Relaxed structures: Fm-3m GeTe(110) on I-42d SiO2(110)

5 cells of GeTe(110) on 5 of SiO2(110), with [1-12] along [001]; the film is strained by +4.1% and −3.0% in the plane and +0.7% along its normal. The learned potential PET-MAD placed the film on the substrate, for up to three pairs of terminations. DFT then relaxed up to 6 Å on each side of the interface, with the rest of the substrate held and the rest of the film rigid, and the same atoms of each slab alone.

The interface (55 Ge, 110 O, 55 Si and 55 Te atoms), relaxed in r2SCAN+rVV10:
275
Lattice="-5.2997 5.0174 0 -14.5253 -10.0349 0 0 0 56" pbc="T T F"
O -13.799 -7.956 7.13
O -14.074 -2.938 7.13
O -9.049 -2.938 7.13
O -9.324 2.079 7.13
O -4.299 2.079 7.13
Si -12.62 -7.558 7.985
Si -12.894 -2.54 7.985
Si -7.87 -2.54 7.985
Si -8.144 2.477 7.985
Si -3.119 2.477 7.985
O -17.055 -6.091 8.264
O -12.03 -6.091 8.264
O -12.305 -1.074 8.264
O -7.28 -1.074 8.264
O -2.255 -1.074 8.264
O -17.091 -3.53 8.951
O -12.066 -3.53 8.951
O -7.041 -3.53 8.951
O -7.316 1.488 8.951
O -2.291 1.488 8.951
Si -17.296 -5.047 9.474
Si -12.271 -5.047 9.474
Si -12.546 -0.03 9.474
Si -7.521 -0.03 9.474
Si -2.496 -0.03 9.474
O -18.8 -5.293 10.006
O -13.775 -5.293 10.006
O -8.75 -5.293 10.006
O -9.025 -0.275 10.006
O -4 -0.275 10.006
O -16.286 -5.298 10.702
O -11.261 -5.298 10.702
O -11.535 -0.281 10.702
O -6.51 -0.281 10.702
O -1.485 -0.281 10.702
Si -19.813 -5.018 11.228
Si -14.788 -5.018 11.228
Si -9.764 -5.018 11.228
Si -10.038 0 11.228
Si -5.013 0 11.228
O -14.337 -8.507 11.716
O -14.612 -3.489 11.716
O -9.587 -3.489 11.716
O -9.862 1.528 11.716
O -4.837 1.528 11.716
O -14.475 -6.001 12.467
O -9.45 -6.001 12.467
O -9.725 -0.984 12.467
O -4.7 -0.984 12.467
O -4.975 4.034 12.467
Si -14.663 -7.526 12.958
Si -14.938 -2.509 12.958
Si -9.912 -2.509 12.958
Si -4.888 -2.509 12.958
Si -5.162 2.509 12.958
O -16.175 -7.797 13.449
O -16.45 -2.779 13.449
O -11.425 -2.779 13.449
O -6.4 -2.779 13.449
O -6.675 2.238 13.449
O -13.663 -7.797 14.194
O -13.938 -2.779 14.194
O -8.913 -2.779 14.194
O -9.187 2.238 14.194
O -4.162 2.238 14.194
Si -12.15 -7.526 14.685
Si -12.425 -2.509 14.685
Si -7.4 -2.509 14.685
Si -7.675 2.509 14.685
Si -2.65 2.509 14.685
O -16.988 -6.001 15.176
O -11.963 -6.001 15.176
O -12.237 -0.984 15.176
O -7.213 -0.984 15.176
O -2.188 -0.984 15.176
O -17.125 -3.492 15.922
O -12.1 -3.492 15.922
O -7.075 -3.492 15.922
O -7.35 1.525 15.922
O -2.325 1.525 15.922
Si -17.313 -5.017 16.413
Si -12.288 -5.017 16.413
Si -7.263 -5.017 16.413
Si -7.537 0 16.413
Si -2.513 0 16.413
O -18.825 -5.288 16.904
O -13.8 -5.288 16.904
O -8.775 -5.288 16.904
O -9.05 -0.271 16.904
O -4.025 -0.271 16.904
O -16.313 -5.288 17.649
O -11.288 -5.288 17.649
O -11.562 -0.271 17.649
O -6.537 -0.271 17.649
O -1.512 -0.271 17.649
Si -14.8 -5.017 18.14
Si -9.775 -5.017 18.14
Si -10.05 0 18.14
Si -5.025 0 18.14
Si 0 0 18.14
O -14.338 -8.51 18.631
O -14.613 -3.492 18.631
O -9.588 -3.492 18.631
O -9.862 1.525 18.631
O -4.837 1.525 18.631
O -14.475 -6.001 19.376
O -9.45 -6.001 19.376
O -9.725 -0.984 19.376
O -4.7 -0.984 19.376
O -4.975 4.034 19.376
Si -14.663 -7.526 19.867
Si -14.938 -2.509 19.867
Si -9.912 -2.509 19.867
Si -4.888 -2.509 19.867
Si -5.162 2.509 19.867
O -16.45 -2.846 20.306
O -6.416 -2.758 20.303
O -6.694 2.293 20.34
O -16.172 -7.735 20.403
O -11.428 -2.725 20.39
O -13.63 -7.769 21.106
O -13.944 -2.766 21.114
O -8.928 -2.835 21.09
O -4.195 2.107 21.073
O -9.179 2.281 21.128
Si -7.424 -2.483 21.526
Si -12.091 -7.572 21.583
Si -12.437 -2.523 21.638
Si -7.646 2.534 21.621
Si -2.729 2.52 21.585
O -17.361 -5.971 22.03
O -7.348 -0.938 21.97
O -11.741 -6.061 22.056
O -12.287 -1.025 22.227
O -2.111 -0.98 22.176
O -7.032 -3.444 22.745
O -12.108 -3.574 22.819
O -17.023 -3.533 22.818
O -7.234 1.518 22.819
O -2.384 1.569 22.829
Si -12.177 -5.115 23.291
Si -17.313 -5.035 23.349
Si -7.257 -4.918 23.347
Si -7.476 -0.01 23.286
Si -2.447 0.055 23.378
O -13.674 -5.542 23.675
O -8.768 -5.028 23.894
O -3.911 -0.311 23.932
O -8.97 -0.079 23.908
O -18.679 -4.983 24.2
O -16.197 -5.681 24.299
O -4.815 -2.748 24.444
O -6.439 -0.568 24.388
O -11.222 -5.299 24.599
O -11.49 -0.015 24.56
O -1.383 0.019 24.587
Si -14.716 -6.075 24.789
Si -4.981 -1.158 24.782
Si -10.057 0.693 24.824
O -14.526 -7.695 24.906
Si -14.524 -9.328 25.142
Si -9.787 -4.743 25.127
O -9.934 -3.201 25.598
O -14.519 -5.217 26.142
O -4.742 -0.971 26.36
Te -8.552 -5.765 27.106
Ge -13.226 -4.319 27.088
Ge -9.098 -2.77 27.209
Te -9.452 0.291 27.23
Ge -0.634 -0.179 27.417
Te -5.585 2.03 27.388
Te -16.282 -7.547 27.649
Te -12.199 -6.853 27.613
Ge -16.845 -4.725 27.73
Ge -4.772 -1.988 27.842
Ge -10.268 -5.994 29.319
Ge -7.321 1.461 29.405
Ge -3.738 2.145 29.406
Ge -14.241 -7.044 29.473
Te -14.802 -4.083 29.469
Te -10.903 -3.103 29.454
Te -18.82 -4.956 29.612
Te -6.96 -2.115 29.663
Te -2.954 -0.89 29.655
Ge -11.603 0.131 29.732
Ge -9.066 -2.399 31.537
Ge -5.017 -1.326 31.614
Ge -12.847 -3.32 31.747
Te -9.632 0.365 31.669
Te -5.691 1.428 31.743
Te -16.207 -7.57 31.846
Te -12.19 -6.603 31.801
Te -8.201 -5.61 31.753
Ge -16.862 -4.271 31.848
Ge -1.093 -0.224 31.853
Ge -14.194 -7.058 33.844
Ge -10.229 -6.054 33.844
Te -18.826 -5.051 33.844
Te -14.861 -4.047 33.844
Te -10.896 -3.044 33.844
Te -6.931 -2.04 33.844
Te -2.966 -1.037 33.844
Ge -11.563 -0.033 33.844
Ge -7.598 0.97 33.844
Ge -3.633 1.974 33.844
Te -16.176 -7.559 35.961
Te -12.211 -6.556 35.961
Te -8.246 -5.553 35.961
Ge -16.843 -4.549 35.961
Ge -12.878 -3.545 35.961
Ge -8.913 -2.542 35.961
Ge -4.948 -1.538 35.961
Ge -0.983 -0.535 35.961
Te -9.581 0.468 35.961
Te -5.616 1.472 35.961
Ge -14.194 -7.058 38.077
Ge -10.229 -6.054 38.077
Te -18.826 -5.051 38.077
Te -14.861 -4.047 38.077
Te -10.896 -3.044 38.077
Te -6.931 -2.04 38.077
Te -2.966 -1.037 38.077
Ge -11.563 -0.033 38.077
Ge -7.598 0.97 38.077
Ge -3.633 1.974 38.077
Te -16.176 -7.559 40.194
Te -12.211 -6.556 40.194
Te -8.246 -5.553 40.194
Ge -16.843 -4.549 40.194
Ge -12.878 -3.545 40.194
Ge -8.913 -2.542 40.194
Ge -4.948 -1.538 40.194
Ge -0.983 -0.535 40.194
Te -9.581 0.468 40.194
Te -5.616 1.472 40.194
Ge -14.194 -7.058 42.31
Ge -10.229 -6.054 42.31
Te -18.826 -5.051 42.31
Te -14.861 -4.047 42.31
Te -10.896 -3.044 42.31
Te -6.931 -2.04 42.31
Te -2.966 -1.037 42.31
Ge -11.563 -0.033 42.31
Ge -7.598 0.97 42.31
Ge -3.633 1.974 42.31
Ge -16.882 -4.286 44.296
Ge -12.917 -3.283 44.296
Ge -8.952 -2.279 44.296
Ge -4.987 -1.276 44.296
Ge -1.022 -0.272 44.296
Te -16.165 -7.66 44.364
Te -12.2 -6.657 44.364
Te -8.235 -5.653 44.364
Te -9.57 0.368 44.364
Te -5.605 1.371 44.364
Te -18.804 -5.157 46.765
Te -14.839 -4.153 46.765
Te -10.874 -3.15 46.765
Te -6.909 -2.146 46.765
Te -2.944 -1.143 46.765
Ge -14.228 -6.961 46.929
Ge -10.263 -5.958 46.929
Ge -11.598 0.063 46.929
Ge -7.633 1.066 46.929
Ge -3.668 2.07 46.929
Ge -16.878 -4.369 48.62
Ge -12.913 -3.366 48.62
Ge -8.948 -2.362 48.62
Ge -4.983 -1.358 48.62
Ge -1.018 -0.355 48.62
Te -16.163 -7.701 48.828
Te -12.198 -6.697 48.828
Te -13.533 -0.676 48.828
Te -9.568 0.327 48.828
Te -5.603 1.331 48.828

The strained slab of Fm-3m GeTe(110) alone (55 Ge and 55 Te atoms), relaxed in r2SCAN+rVV10:
110
Lattice="-5.2997 5.0174 0 -14.5253 -10.0349 0 0 0 34.56" pbc="T T F"
Te -16.135 -7.627 6.645
Te -12.17 -6.624 6.645
Te -8.205 -5.62 6.645
Te -9.54 0.401 6.645
Te -5.575 1.404 6.645
Ge -16.859 -4.263 6.854
Ge -12.894 -3.259 6.854
Ge -8.929 -2.256 6.854
Ge -4.964 -1.252 6.854
Ge -0.999 -0.249 6.854
Ge -14.182 -6.919 8.531
Ge -10.217 -5.915 8.531
Ge -11.552 0.105 8.531
Ge -7.587 1.109 8.531
Ge -3.622 2.112 8.531
Te -18.778 -5.084 8.713
Te -14.813 -4.081 8.713
Te -10.848 -3.077 8.713
Te -6.883 -2.074 8.713
Te -2.917 -1.07 8.713
Te -16.137 -7.599 10.99
Te -12.172 -6.595 10.99
Te -8.207 -5.592 10.99
Te -9.542 0.429 10.99
Te -5.577 1.433 10.99
Ge -16.847 -4.217 11.08
Ge -12.882 -3.213 11.08
Ge -8.916 -2.21 11.08
Ge -4.951 -1.206 11.08
Ge -0.986 -0.203 11.08
Ge -14.149 -7.034 13.053
Ge -10.184 -6.03 13.053
Te -18.782 -5.027 13.053
Te -14.817 -4.023 13.053
Te -10.852 -3.02 13.053
Te -6.886 -2.016 13.053
Te -2.921 -1.013 13.053
Ge -11.519 -0.009 13.053
Ge -7.554 0.994 13.053
Ge -3.589 1.998 13.053
Te -16.132 -7.535 15.17
Te -12.167 -6.532 15.17
Te -8.202 -5.528 15.17
Ge -16.799 -4.525 15.17
Ge -12.834 -3.521 15.17
Ge -8.869 -2.518 15.17
Ge -4.904 -1.514 15.17
Ge -0.939 -0.511 15.17
Te -9.536 0.493 15.17
Te -5.571 1.496 15.17
Ge -14.149 -7.034 17.287
Ge -10.184 -6.03 17.287
Te -18.782 -5.027 17.287
Te -14.817 -4.023 17.287
Te -10.852 -3.02 17.287
Te -6.886 -2.016 17.287
Te -2.921 -1.013 17.287
Ge -11.519 -0.009 17.287
Ge -7.554 0.994 17.287
Ge -3.589 1.998 17.287
Te -16.132 -7.535 19.403
Te -12.167 -6.532 19.403
Te -8.202 -5.528 19.403
Ge -16.799 -4.525 19.403
Ge -12.834 -3.521 19.403
Ge -8.869 -2.518 19.403
Ge -4.904 -1.514 19.403
Ge -0.939 -0.511 19.403
Te -9.536 0.493 19.403
Te -5.571 1.496 19.403
Ge -14.149 -7.034 21.52
Ge -10.184 -6.03 21.52
Te -18.782 -5.027 21.52
Te -14.817 -4.023 21.52
Te -10.852 -3.02 21.52
Te -6.886 -2.016 21.52
Te -2.921 -1.013 21.52
Ge -11.519 -0.009 21.52
Ge -7.554 0.994 21.52
Ge -3.589 1.998 21.52
Ge -16.838 -4.262 23.506
Ge -12.873 -3.259 23.506
Ge -8.908 -2.255 23.506
Ge -4.943 -1.252 23.506
Ge -0.978 -0.248 23.506
Te -16.121 -7.636 23.574
Te -12.156 -6.633 23.574
Te -8.191 -5.629 23.574
Te -9.526 0.392 23.574
Te -5.561 1.395 23.574
Te -18.76 -5.133 25.974
Te -14.795 -4.129 25.974
Te -10.83 -3.126 25.974
Te -6.865 -2.122 25.974
Te -2.9 -1.119 25.974
Ge -14.184 -6.938 26.138
Ge -10.219 -5.934 26.138
Ge -11.554 0.087 26.138
Ge -7.589 1.09 26.138
Ge -3.624 2.094 26.138
Ge -16.834 -4.345 27.83
Ge -12.869 -3.341 27.83
Ge -8.903 -2.338 27.83
Ge -4.938 -1.334 27.83
Ge -0.974 -0.331 27.83
Te -16.119 -7.677 28.037
Te -12.154 -6.673 28.037
Te -13.489 -0.652 28.037
Te -9.524 0.351 28.037
Te -5.559 1.355 28.037
